Relaxed structures from a DFT study of W substituting for Al at the Σ5 (310)[001] symmetric tilt grain boundary in CsCl-type NiAl

They can include metastable forms and reference structures, such as a clean host or a free molecule. Learned potentials proposed many of the starting structures, and made any amorphous part.

A periodic cell (Al83Ni84W), relaxed in r2SCAN with the first 24 atoms held:
168
Lattice="8.5913 0 0 0 9.056 0 0 0 26.1439" pbc="T T T"
Ni 0 1.01 0
Ni 2.864 1.01 0
Ni 5.728 1.01 0
Al 1.432 5.395 0
Al 4.296 5.395 0
Al 7.159 5.395 0
Ni 0 7.196 1.179
Ni 2.864 7.196 1.179
Ni 5.728 7.196 1.179
Al 1.432 2.71 1.275
Al 4.296 2.71 1.275
Al 7.159 2.71 1.275
Al 1.432 0.002 1.853
Al 4.296 0.002 1.853
Al 7.159 0.002 1.853
Al 1.432 0.002 24.291
Al 4.296 0.002 24.291
Al 7.159 0.002 24.291
Al 1.432 2.71 24.869
Al 4.296 2.71 24.869
Al 7.159 2.71 24.869
Ni 0 7.196 24.965
Ni 2.864 7.196 24.965
Ni 5.728 7.196 24.965
Ni 0.001 4.571 2.006
Ni 2.864 4.57 2.007
Ni 5.728 4.57 2.01
Al 1.432 6.34 2.911
Al 4.296 6.34 2.912
Al 7.16 6.34 2.912
Ni -0.001 1.768 2.969
Ni 2.864 1.768 2.969
Ni 5.728 1.766 2.966
Ni 0.002 8.173 3.736
Ni 2.864 8.173 3.736
Ni 5.728 8.172 3.733
Al 1.433 3.62 3.85
Al 4.296 3.62 3.849
Al 7.16 3.62 3.849
Al 1.433 0.891 4.737
Al 4.298 0.888 4.736
Al 7.158 0.887 4.736
Ni 0.003 5.439 4.719
Ni 2.863 5.439 4.719
Ni 5.729 5.441 4.723
Al 1.433 7.264 5.586
Al 4.296 7.264 5.587
Al 7.161 7.264 5.587
Ni -0.001 2.694 5.676
Ni 2.867 2.694 5.676
Ni 5.729 2.692 5.672
Al 1.433 4.522 6.532
Al 4.297 4.527 6.528
Al 7.161 4.527 6.528
Ni 5.729 9.047 6.535
Ni 0.001 9.052 6.53
Ni 2.865 9.051 6.53
Ni 0.005 6.354 7.387
Ni 2.861 6.354 7.386
Ni 5.729 6.356 7.393
Al 1.434 1.787 7.48
Al 4.297 1.779 7.476
Al 7.161 1.779 7.476
Ni 2.876 3.612 8.34
Ni 5.729 3.609 8.329
Ni 8.582 3.611 8.341
Al 1.434 8.161 8.329
Al 4.292 8.156 8.334
Al 7.167 8.156 8.335
Al 1.434 5.43 9.219
Al 4.3 5.441 9.207
Al 7.159 5.441 9.207
Ni 0.004 0.873 9.332
Ni 2.863 0.873 9.332
Ni 5.729 0.868 9.331
Al 1.434 2.718 10.142
Al 4.306 2.698 10.143
Al 7.153 2.697 10.144
Ni 0.019 7.292 10.118
Ni 2.851 7.292 10.118
Ni 5.73 7.287 10.109
Ni 2.902 4.453 11.046
Ni 5.731 4.487 11.048
Ni 8.558 4.453 11.046
Al 1.434 9.046 11.228
Al 4.295 9.052 11.214
Al 7.164 9.052 11.213
Al 1.435 6.286 11.823
Al 4.292 6.337 11.792
Al 7.169 6.337 11.792
Ni 0.029 1.886 11.887
Ni 2.84 1.887 11.885
Ni 5.729 1.858 11.892
Al 4.294 3.652 13.073
Al 7.168 3.652 13.073
W 1.435 3.78 13.072
Ni 5.731 8.035 13.073
Ni 2.885 8.058 13.073
Ni 8.575 8.059 13.071
Ni 0.03 1.889 14.263
Ni 2.841 1.888 14.262
Ni 5.732 1.859 14.255
Al 1.436 6.285 14.322
Al 4.293 6.337 14.354
Al 7.171 6.338 14.354
Al 1.435 9.047 14.916
Al 4.297 9.053 14.932
Al 7.166 9.053 14.932
Ni 2.903 4.452 15.101
Ni 5.732 4.488 15.097
Ni 8.56 4.454 15.101
Al 1.436 2.719 16.005
Al 4.308 2.698 16.003
Al 7.154 2.699 16.004
Ni 0.021 7.291 16.029
Ni 2.851 7.292 16.029
Ni 5.731 7.287 16.037
Ni 0.005 0.873 16.814
Ni 2.865 0.873 16.814
Ni 5.731 0.869 16.815
Al 1.435 5.429 16.927
Al 4.301 5.441 16.938
Al 7.16 5.441 16.939
Ni 2.877 3.612 17.805
Ni 5.73 3.611 17.818
Ni 8.584 3.613 17.806
Al 1.435 8.161 17.817
Al 4.293 8.156 17.811
Al 7.168 8.156 17.811
Al 1.434 1.788 18.666
Al 4.299 1.78 18.669
Al 7.162 1.78 18.67
Ni 0.006 6.355 18.759
Ni 2.862 6.355 18.759
Ni 5.73 6.356 18.753
Al 1.434 4.522 19.612
Al 4.297 4.527 19.617
Al 7.162 4.527 19.617
Ni 5.73 9.047 19.61
Ni 0.002 9.052 19.615
Ni 2.866 9.052 19.614
Ni 0 2.695 20.468
Ni 2.868 2.695 20.469
Ni 5.729 2.694 20.473
Al 1.433 7.264 20.559
Al 4.296 7.264 20.558
Al 7.162 7.264 20.558
Al 1.433 0.891 21.407
Al 4.299 0.888 21.409
Al 7.159 0.889 21.409
Ni 0.004 5.439 21.425
Ni 2.862 5.44 21.426
Ni 5.729 5.441 21.421
Al 1.433 3.62 22.294
Al 4.296 3.62 22.295
Al 7.161 3.62 22.295
Ni 0.001 8.174 22.407
Ni 2.864 8.173 22.408
Ni 5.729 8.172 22.41
Ni 0.001 1.768 23.174
Ni 2.864 1.768 23.174
Ni 5.728 1.768 23.178
Al 1.432 6.34 23.233
Al 4.296 6.341 23.232
Al 7.16 6.34 23.232
Ni 0 4.571 24.138
Ni 2.864 4.571 24.138
Ni 5.728 4.571 24.135

A periodic cell (Al83Ni84W), relaxed in r2SCAN with the first 24 atoms held:
168
Lattice="8.5913 0 0 0 9.056 0 0 0 26.1439" pbc="T T T"
Ni 0 1.01 0
Ni 2.864 1.01 0
Ni 5.728 1.01 0
Al 1.432 5.395 0
Al 4.296 5.395 0
Al 7.159 5.395 0
Ni 0 7.196 1.179
Ni 2.864 7.196 1.179
Ni 5.728 7.196 1.179
Al 1.432 2.71 1.275
Al 4.296 2.71 1.275
Al 7.159 2.71 1.275
Al 1.432 0.002 1.853
Al 4.296 0.002 1.853
Al 7.159 0.002 1.853
Al 1.432 0.002 24.291
Al 4.296 0.002 24.291
Al 7.159 0.002 24.291
Al 1.432 2.71 24.869
Al 4.296 2.71 24.869
Al 7.159 2.71 24.869
Ni 0 7.196 24.965
Ni 2.864 7.196 24.965
Ni 5.728 7.196 24.965
Ni 0 4.572 2.009
Ni 2.863 4.571 2.008
Ni 5.728 4.569 2.006
Al 1.433 6.342 2.911
Al 4.298 6.341 2.91
Al 7.158 6.341 2.911
Ni 2.866 1.769 2.966
Ni 5.727 1.769 2.97
Ni 8.589 1.769 2.966
Ni 0 8.176 3.738
Ni 2.866 8.176 3.738
Ni 5.729 8.175 3.733
Al 1.433 3.622 3.85
Al 4.296 3.622 3.85
Al 7.161 3.622 3.85
Al 1.433 0.896 4.732
Al 4.298 0.894 4.737
Al 7.159 0.894 4.737
Ni 0 5.446 4.721
Ni 2.867 5.446 4.721
Ni 5.729 5.439 4.721
Al 1.433 7.266 5.584
Al 4.301 7.268 5.585
Al 7.157 7.269 5.585
Ni 0.001 2.697 5.677
Ni 2.866 2.697 5.676
Ni 5.73 2.7 5.683
Ni 5.729 0.002 6.532
Al 1.434 4.532 6.527
Al 4.296 4.533 6.527
Al 7.163 4.533 6.528
Ni 0.004 9.048 6.517
Ni 2.863 9.048 6.517
Ni 0.001 6.365 7.386
Ni 2.866 6.365 7.386
Ni 5.729 6.361 7.394
Al 1.434 1.788 7.483
Al 4.294 1.786 7.481
Al 7.165 1.786 7.481
Ni -0.001 3.631 8.333
Ni 2.869 3.63 8.333
Ni 5.729 3.635 8.332
Al 1.435 8.174 8.332
Al 4.299 8.169 8.335
Al 7.162 8.169 8.334
Al 1.435 5.439 9.212
Al 4.296 5.448 9.218
Al 7.165 5.449 9.218
Ni 5.73 0.885 9.335
Ni 0.012 0.868 9.37
Ni 2.857 0.868 9.369
Al 1.435 2.74 10.142
Al 4.303 2.723 10.134
Al 7.159 2.723 10.133
Ni 0.02 7.31 10.116
Ni 2.852 7.311 10.116
Ni 5.731 7.292 10.117
Ni 2.885 4.49 11.06
Ni 5.731 4.49 11.055
Ni 8.577 4.49 11.059
Al 7.146 0.007 11.25
W 1.435 0.038 11.285
Al 4.316 0.007 11.25
Al 1.435 6.314 11.801
Al 4.301 6.35 11.807
Al 7.163 6.35 11.807
Ni 2.875 1.895 11.894
Ni 5.731 1.902 11.884
Ni 8.585 1.895 11.893
Al 1.436 3.668 13.074
Al 4.308 3.677 13.092
Al 7.156 3.677 13.091
Ni 0.041 8.023 13.105
Ni 2.831 8.021 13.105
Ni 5.732 8.026 13.094
Ni 0.007 1.834 14.246
Ni 2.865 1.835 14.246
Ni 5.732 1.825 14.244
Al 1.436 6.319 14.375
Al 4.307 6.317 14.358
Al 7.157 6.317 14.358
Al 4.304 9.027 14.948
Al 7.159 9.027 14.948
Al 1.436 9.036 14.952
Ni 0.009 4.46 15.093
Ni 2.862 4.46 15.094
Ni 5.731 4.46 15.097
Al 1.435 2.688 15.993
Al 4.3 2.688 15.986
Al 7.163 2.688 15.986
Ni 2.874 7.264 16.051
Ni 5.731 7.257 16.061
Ni 8.589 7.263 16.052
Ni 2.872 0.864 16.814
Ni 5.731 0.861 16.825
Ni 8.59 0.863 16.814
Al 1.435 5.413 16.94
Al 4.298 5.413 16.936
Al 7.164 5.413 16.936
Ni 0.002 3.593 17.802
Ni 2.867 3.593 17.802
Ni 5.731 3.594 17.799
Al 1.435 8.148 17.815
Al 4.3 8.147 17.823
Al 7.161 8.146 17.823
Al 1.434 1.772 18.667
Al 4.297 1.772 18.669
Al 7.163 1.772 18.669
Ni 0.003 6.345 18.757
Ni 2.865 6.344 18.757
Ni 5.729 6.341 18.765
Al 1.434 4.513 19.612
Al 4.296 4.513 19.612
Al 7.163 4.513 19.612
Ni 0.004 9.042 19.616
Ni 2.863 9.043 19.616
Ni 5.729 9.043 19.622
Ni 0.003 2.686 20.47
Ni 2.865 2.686 20.47
Ni 5.729 2.687 20.466
Al 1.433 7.256 20.56
Al 4.296 7.256 20.56
Al 7.163 7.256 20.56
Al 1.433 0.883 21.411
Al 4.295 0.884 21.41
Al 7.162 0.885 21.41
Ni 0.002 5.432 21.421
Ni 2.864 5.432 21.421
Ni 5.729 5.431 21.419
Al 1.433 3.616 22.294
Al 4.296 3.615 22.294
Al 7.16 3.615 22.294
Ni 0.001 8.168 22.411
Ni 2.864 8.169 22.411
Ni 5.729 8.171 22.408
Ni 0 1.765 23.178
Ni 2.864 1.765 23.177
Ni 5.728 1.767 23.175
Al 1.432 6.336 23.233
Al 4.296 6.337 23.231
Al 7.16 6.337 23.231
Ni 0 4.569 24.138
Ni 2.865 4.569 24.138
Ni 5.727 4.569 24.134

A periodic cell (Al83Ni84W), relaxed in r2SCAN with the first 24 atoms held:
168
Lattice="8.5913 0 0 0 9.056 0 0 0 26.1439" pbc="T T T"
Ni 0 1.01 0
Ni 2.864 1.01 0
Ni 5.728 1.01 0
Al 1.432 5.395 0
Al 4.296 5.395 0
Al 7.159 5.395 0
Ni 0 7.196 1.179
Ni 2.864 7.196 1.179
Ni 5.728 7.196 1.179
Al 1.432 2.71 1.275
Al 4.296 2.71 1.275
Al 7.159 2.71 1.275
Al 1.432 0.002 1.853
Al 4.296 0.002 1.853
Al 7.159 0.002 1.853
Al 1.432 0.002 24.291
Al 4.296 0.002 24.291
Al 7.159 0.002 24.291
Al 1.432 2.71 24.869
Al 4.296 2.71 24.869
Al 7.159 2.71 24.869
Ni 0 7.196 24.965
Ni 2.864 7.196 24.965
Ni 5.728 7.196 24.965
Ni 2.866 4.569 2.005
Ni 5.728 4.569 2.01
Ni 8.59 4.569 2.005
Al 1.432 6.336 2.91
Al 4.296 6.337 2.911
Al 7.16 6.337 2.911
Ni 2.865 1.768 2.963
Ni 5.728 1.766 2.965
Ni 8.59 1.768 2.963
Ni 0 8.172 3.735
Ni 2.866 8.172 3.735
Ni 5.729 8.168 3.735
Al 1.433 3.618 3.847
Al 4.296 3.617 3.849
Al 7.161 3.618 3.849
Al 1.433 0.889 4.725
Al 4.299 0.888 4.729
Al 7.158 0.888 4.73
Ni 0.002 5.433 4.722
Ni 2.865 5.433 4.722
Ni 5.729 5.435 4.727
Al 1.433 7.257 5.578
Al 4.298 7.258 5.581
Al 7.161 7.258 5.581
Ni 0.003 2.683 5.667
Ni 2.864 2.682 5.666
Ni 5.73 2.694 5.674
Al 1.434 4.518 6.532
Al 4.292 4.518 6.532
Al 7.167 4.519 6.532
Ni 0.005 9.044 6.504
Ni 2.862 9.043 6.502
Ni 5.729 9.045 6.523
Ni 0.004 6.359 7.383
Ni 2.865 6.359 7.382
Ni 5.729 6.352 7.387
Al 1.435 1.773 7.482
Al 4.295 1.78 7.475
Al 7.164 1.78 7.475
Ni 5.73 3.619 8.331
Al 1.435 8.16 8.325
Al 4.294 8.157 8.316
Al 7.166 8.158 8.317
Ni 0.023 3.6 8.365
Ni 2.846 3.601 8.366
Al 1.435 5.442 9.221
Al 4.296 5.43 9.213
Al 7.165 5.43 9.213
Ni 5.73 0.865 9.318
Ni 0.001 0.877 9.359
Ni 2.868 0.878 9.36
Ni 2.873 7.289 10.098
Ni 5.731 7.271 10.086
Ni 8.59 7.287 10.097
W 1.435 2.693 10.25
Al 4.327 2.712 10.151
Al 7.134 2.712 10.151
Ni 2.889 4.485 11.082
Ni 5.731 4.494 11.064
Ni 8.572 4.484 11.083
Al 1.435 9.036 11.245
Al 4.317 9.028 11.207
Al 7.144 9.028 11.205
Al 1.436 6.357 11.798
Al 4.308 6.356 11.804
Al 7.154 6.356 11.804
Ni 2.943 1.833 11.93
Ni 5.73 1.839 11.902
Ni 8.518 1.833 11.929
Al 1.436 3.647 13.099
Al 4.316 3.67 13.09
Al 7.147 3.669 13.09
Ni 2.878 8.037 13.089
Ni 5.732 8.036 13.087
Ni 8.584 8.038 13.088
Ni 5.731 1.844 14.252
Ni 2.88 1.853 14.277
Ni 8.583 1.853 14.277
Al 1.436 6.334 14.351
Al 4.303 6.336 14.357
Al 7.162 6.336 14.358
Al 1.435 9.042 14.941
Al 4.301 9.039 14.948
Al 7.162 9.039 14.948
Ni 0 4.471 15.089
Ni 2.871 4.471 15.09
Ni 5.732 4.477 15.099
Al 1.435 2.704 16.002
Al 4.305 2.705 16.005
Al 7.158 2.705 16.005
Ni 0.004 7.273 16.047
Ni 2.867 7.272 16.047
Ni 5.731 7.272 16.058
Ni 0.002 0.871 16.822
Ni 2.868 0.872 16.821
Ni 5.731 0.873 16.82
Al 1.435 5.425 16.933
Al 4.296 5.427 16.937
Al 7.165 5.427 16.937
Ni 0.003 3.607 17.808
Ni 2.866 3.607 17.807
Ni 5.731 3.612 17.811
Al 1.435 8.155 17.818
Al 4.297 8.155 17.82
Al 7.164 8.155 17.82
Al 1.435 1.781 18.671
Al 4.3 1.781 18.672
Al 7.161 1.781 18.672
Ni 5.73 6.35 18.762
Ni 0.004 6.352 18.761
Ni 2.864 6.352 18.76
Al 1.434 4.522 19.616
Al 4.296 4.523 19.616
Al 7.163 4.523 19.616
Ni 0.002 9.049 19.616
Ni 2.866 9.049 19.616
Ni 5.729 9.048 19.616
Ni 0.002 2.693 20.47
Ni 2.866 2.693 20.47
Ni 5.729 2.694 20.473
Al 1.433 7.263 20.561
Al 4.296 7.262 20.561
Al 7.162 7.262 20.561
Al 1.433 0.889 21.41
Al 4.297 0.888 21.41
Al 7.16 0.888 21.41
Ni 0.002 5.438 21.423
Ni 2.864 5.438 21.423
Ni 5.729 5.438 21.423
Al 1.433 3.619 22.296
Al 4.296 3.619 22.296
Al 7.161 3.619 22.296
Ni 0.001 8.173 22.411
Ni 2.864 8.172 22.41
Ni 5.728 8.171 22.41
Ni 0 1.768 23.176
Ni 2.864 1.768 23.176
Ni 5.728 1.767 23.177
Al 1.432 6.339 23.233
Al 4.295 6.339 23.233
Al 7.161 6.34 23.232
Ni 0 4.571 24.14
Ni 2.864 4.571 24.139
Ni 5.728 4.571 24.135

A periodic cell (Al83Ni84W), relaxed in r2SCAN with the first 24 atoms held:
168
Lattice="8.5913 0 0 0 9.056 0 0 0 26.1439" pbc="T T T"
Ni 0 1.01 0
Ni 2.864 1.01 0
Ni 5.728 1.01 0
Al 1.432 5.395 0
Al 4.296 5.395 0
Al 7.159 5.395 0
Ni 0 7.196 1.179
Ni 2.864 7.196 1.179
Ni 5.728 7.196 1.179
Al 1.432 2.71 1.275
Al 4.296 2.71 1.275
Al 7.159 2.71 1.275
Al 1.432 0.002 1.853
Al 4.296 0.002 1.853
Al 7.159 0.002 1.853
Al 1.432 0.002 24.291
Al 4.296 0.002 24.291
Al 7.159 0.002 24.291
Al 1.432 2.71 24.869
Al 4.296 2.71 24.869
Al 7.159 2.71 24.869
Ni 0 7.196 24.965
Ni 2.864 7.196 24.965
Ni 5.728 7.196 24.965
Ni 0 4.569 2.006
Ni 2.864 4.569 2.006
Ni 5.728 4.57 2.004
Al 1.432 6.337 2.909
Al 4.297 6.335 2.911
Al 7.16 6.335 2.911
Ni -0.001 1.766 2.967
Ni 2.864 1.766 2.967
Ni 5.728 1.762 2.962
Ni -0.001 8.166 3.733
Ni 2.866 8.166 3.732
Ni 5.729 8.165 3.735
Al 1.433 3.616 3.845
Al 4.299 3.615 3.845
Al 7.158 3.615 3.845
Al 1.433 0.879 4.729
Al 4.298 0.881 4.729
Al 7.158 0.881 4.73
Ni 0.002 5.43 4.718
Ni 2.865 5.43 4.718
Ni 5.729 5.431 4.724
Al 1.434 7.251 5.58
Al 4.297 7.252 5.585
Al 7.161 7.252 5.585
Ni 0.001 2.684 5.66
Ni 2.867 2.684 5.66
Ni 5.729 2.685 5.668
Al 1.434 4.508 6.53
Al 4.294 4.512 6.527
Al 7.165 4.512 6.527
Ni -0.001 9.039 6.516
Ni 2.868 9.04 6.516
Ni 5.729 9.04 6.529
Ni 0.007 6.337 7.385
Ni 2.861 6.336 7.386
Ni 5.729 6.34 7.387
Al 1.434 1.777 7.465
Al 4.296 1.77 7.466
Al 7.164 1.77 7.466
Ni 2.871 3.591 8.337
Ni 5.73 3.594 8.329
Ni 8.589 3.591 8.338
Al 4.295 8.142 8.324
Al 7.166 8.142 8.324
Al 1.435 8.154 8.301
Al 1.435 5.399 9.217
Al 4.295 5.417 9.209
Al 7.166 5.417 9.209
Ni 0.004 0.865 9.314
Ni 2.865 0.865 9.315
Ni 5.73 0.86 9.318
Al 4.303 2.685 10.139
Al 7.158 2.685 10.139
Ni 0.056 7.273 10.101
Ni 2.815 7.272 10.102
Ni 5.731 7.257 10.092
Al 1.435 2.682 10.159
Ni 5.731 4.466 11.046
Ni 2.88 4.456 11.084
Ni 8.583 4.455 11.086
Al 1.435 9.043 11.214
Al 4.307 9.032 11.183
Al 7.155 9.032 11.183
Al 4.296 6.343 11.785
Al 7.168 6.343 11.785
Ni 2.888 1.821 11.89
Ni 5.731 1.843 11.889
Ni 8.573 1.821 11.89
W 1.436 6.255 11.933
Al 1.436 3.62 13.073
Al 4.303 3.65 13.063
Al 7.161 3.65 13.064
Ni 2.879 8.088 13.059
Ni 5.731 8.054 13.076
Ni 8.584 8.088 13.061
Ni 2.878 1.86 14.252
Ni 5.732 1.86 14.256
Ni 8.586 1.859 14.252
Al 4.271 6.38 14.342
Al 7.192 6.379 14.341
Al 1.436 6.384 14.438
Al 1.436 0.013 14.952
Al 4.297 0.004 14.952
Al 7.165 0.004 14.952
Ni 2.892 4.481 15.059
Ni 5.731 4.516 15.05
Ni 8.57 4.481 15.06
Al 1.435 2.729 15.983
Al 4.304 2.727 15.989
Al 7.159 2.727 15.989
Ni 5.731 7.29 16.037
Ni 2.875 7.295 16.106
Ni 8.588 7.295 16.105
Ni 0.002 0.898 16.825
Ni 2.869 0.899 16.826
Ni 5.731 0.892 16.813
Al 1.435 5.423 16.941
Al 4.298 5.436 16.923
Al 7.163 5.436 16.923
Ni 2.871 3.611 17.811
Ni 5.73 3.624 17.798
Ni 8.589 3.611 17.811
Al 1.435 8.178 17.839
Al 4.309 8.177 17.83
Al 7.152 8.177 17.83
Al 1.434 1.797 18.673
Al 4.303 1.796 18.673
Al 7.157 1.796 18.673
Ni 2.871 6.361 18.757
Ni 5.73 6.359 18.751
Ni 8.588 6.361 18.756
Ni 2.869 0.011 19.623
Ni 5.729 0.006 19.627
Ni 8.59 0.01 19.622
Al 1.434 4.529 19.611
Al 4.299 4.53 19.613
Al 7.16 4.53 19.613
Ni 0.001 2.701 20.477
Ni 2.866 2.7 20.477
Ni 5.729 2.706 20.477
Al 1.433 7.272 20.559
Al 4.298 7.271 20.56
Al 7.16 7.271 20.56
Al 1.433 0.895 21.413
Al 4.298 0.896 21.416
Al 7.159 0.897 21.416
Ni 0 5.446 21.414
Ni 2.865 5.446 21.414
Ni 5.729 5.443 21.422
Al 1.433 3.628 22.296
Al 4.297 3.627 22.297
Al 7.16 3.627 22.297
Ni 0.001 8.178 22.411
Ni 2.864 8.178 22.411
Ni 5.728 8.175 22.409
Ni 0.001 1.774 23.176
Ni 2.864 1.774 23.176
Ni 5.728 1.772 23.181
Al 1.432 6.343 23.23
Al 4.295 6.343 23.231
Al 7.161 6.343 23.231
Ni 0.001 4.573 24.137
Ni 2.864 4.573 24.137
Ni 5.728 4.573 24.141

A slab (Al83Ni84W, net moment 1.6 μB), relaxed in r2SCAN with the first 24 atoms held:
168
Lattice="8.5913 0 0 0 9.056 0 0 0 38.56" pbc="T T F"
Al 1.433 8.987 15.665
Al 4.297 8.987 15.665
Al 7.16 8.987 15.665
Al 1.433 2.622 16.239
Al 4.297 2.622 16.239
Al 7.16 2.622 16.239
Ni 0.001 7.125 16.329
Ni 2.865 7.125 16.329
Ni 5.728 7.125 16.329
Ni 0.001 0.925 17.533
Ni 2.865 0.925 17.533
Ni 5.728 0.925 17.533
Al 1.433 5.325 17.505
Al 4.297 5.325 17.505
Al 7.16 5.325 17.505
Ni 0.001 7.131 18.692
Ni 2.865 7.131 18.692
Ni 5.728 7.131 18.692
Al 1.433 2.632 18.786
Al 4.297 2.632 18.786
Al 7.16 2.632 18.786
Al 1.433 8.985 19.389
Al 4.297 8.985 19.389
Al 7.16 8.985 19.389
Ni 2.903 4.533 6.531
Ni 8.557 4.533 6.531
Al 1.435 8.887 6.494
Al 4.314 8.879 6.497
Al 7.147 8.879 6.497
Ni 5.727 4.547 6.61
Al 1.434 2.689 7.205
Al 4.321 2.714 7.268
Al 7.138 2.715 7.269
Ni 0.031 7.181 7.363
Ni 2.838 7.181 7.362
Ni 5.731 7.184 7.404
Ni 2.881 0.899 8.139
Ni 8.579 0.899 8.139
Ni 5.73 0.869 8.177
W 1.434 5.346 8.183
Al 4.303 5.386 8.295
Al 7.157 5.385 8.294
Ni 0.022 3.514 9.195
Ni 2.847 3.516 9.196
Ni 5.729 3.521 9.225
Al 1.434 8.097 9.163
Al 4.288 8.077 9.169
Al 7.173 8.077 9.169
Al 1.434 1.696 10.031
Al 4.296 1.702 10.036
Al 7.164 1.703 10.036
Ni 0.027 6.263 10.112
Ni 2.841 6.264 10.113
Ni 5.73 6.279 10.131
Al 1.434 4.435 10.986
Al 4.293 4.445 10.979
Al 7.167 4.444 10.979
Ni 0.005 8.964 11.002
Ni 2.863 8.963 11.002
Ni 5.73 8.962 10.99
Ni 2.869 2.605 11.86
Ni 5.73 2.608 11.853
Ni 8.59 2.606 11.86
Al 1.433 7.174 11.927
Al 4.296 7.174 11.924
Al 7.163 7.175 11.923
Al 1.433 0.807 12.784
Al 4.298 0.804 12.78
Al 7.16 0.804 12.78
Ni 0 5.351 12.798
Ni 2.867 5.351 12.799
Ni 5.73 5.354 12.793
Al 1.434 3.542 13.669
Al 4.297 3.543 13.669
Al 7.161 3.543 13.669
Ni 0.001 8.092 13.772
Ni 2.867 8.091 13.772
Ni 5.729 8.095 13.765
Ni -0.001 1.694 14.536
Ni 2.867 1.694 14.535
Ni 5.728 1.693 14.532
Al 1.433 6.258 14.605
Al 4.298 6.259 14.603
Al 7.159 6.26 14.603
Ni 0 4.489 15.509
Ni 2.866 4.489 15.508
Ni 5.729 4.486 15.508
Ni 0.001 4.506 19.5
Ni 2.866 4.506 19.5
Ni 5.729 4.506 19.497
Al 1.433 6.27 20.427
Al 4.297 6.271 20.428
Al 7.161 6.271 20.427
Ni 0.001 1.699 20.488
Ni 2.865 1.699 20.488
Ni 5.728 1.699 20.488
Al 1.434 3.563 21.346
Al 4.297 3.563 21.346
Al 7.161 3.563 21.346
Ni 0.002 8.091 21.275
Ni 2.865 8.091 21.275
Ni 5.729 8.091 21.274
Ni 0.001 5.371 22.235
Ni 2.866 5.371 22.235
Ni 5.73 5.371 22.236
Al 1.433 0.815 22.255
Al 4.297 0.814 22.254
Al 7.161 0.814 22.254
Ni 0.002 2.645 23.15
Ni 2.866 2.644 23.15
Ni 5.73 2.645 23.149
Al 1.434 7.18 23.131
Al 4.298 7.181 23.131
Al 7.162 7.181 23.131
Al 1.434 4.464 24.048
Al 4.298 4.463 24.049
Al 7.162 4.464 24.049
Ni 0.003 8.975 24.059
Ni 2.866 8.975 24.059
Ni 5.73 8.975 24.059
Al 1.435 1.743 24.946
Al 4.299 1.743 24.946
Al 7.162 1.743 24.946
Ni 0.003 6.265 24.962
Ni 2.867 6.265 24.962
Ni 5.73 6.265 24.962
Ni 0.003 3.556 25.851
Ni 2.866 3.556 25.851
Ni 5.731 3.556 25.851
Al 1.435 8.072 25.862
Al 4.299 8.072 25.862
Al 7.163 8.072 25.861
Ni 0.003 0.859 26.746
Ni 2.867 0.859 26.746
Ni 5.731 0.859 26.747
Al 1.435 5.348 26.796
Al 4.299 5.348 26.796
Al 7.163 5.348 26.796
Al 1.436 2.677 27.667
Al 4.3 2.677 27.667
Al 7.163 2.677 27.667
Ni 0.004 7.143 27.661
Ni 2.868 7.143 27.661
Ni 5.731 7.143 27.661
Al 1.436 8.983 28.52
Al 4.299 8.983 28.52
Al 7.163 8.983 28.52
Ni 0.004 4.467 28.676
Ni 2.868 4.467 28.676
Ni 5.731 4.467 28.676
Ni 0.004 1.724 29.398
Ni 2.868 1.724 29.398
Ni 5.731 1.724 29.399
Al 1.436 6.289 29.569
Al 4.3 6.289 29.569
Al 7.163 6.289 29.569
Ni 0.004 8.129 30.23
Ni 2.868 8.129 30.23
Ni 5.731 8.129 30.23
Al 1.436 3.506 30.442
Al 4.3 3.507 30.442
Al 7.163 3.507 30.442
Al 1.436 0.707 31.291
Al 4.3 0.707 31.292
Al 7.164 0.707 31.292
Ni 0.004 2.457 32.029
Ni 2.868 2.457 32.029
Ni 5.732 2.457 32.029
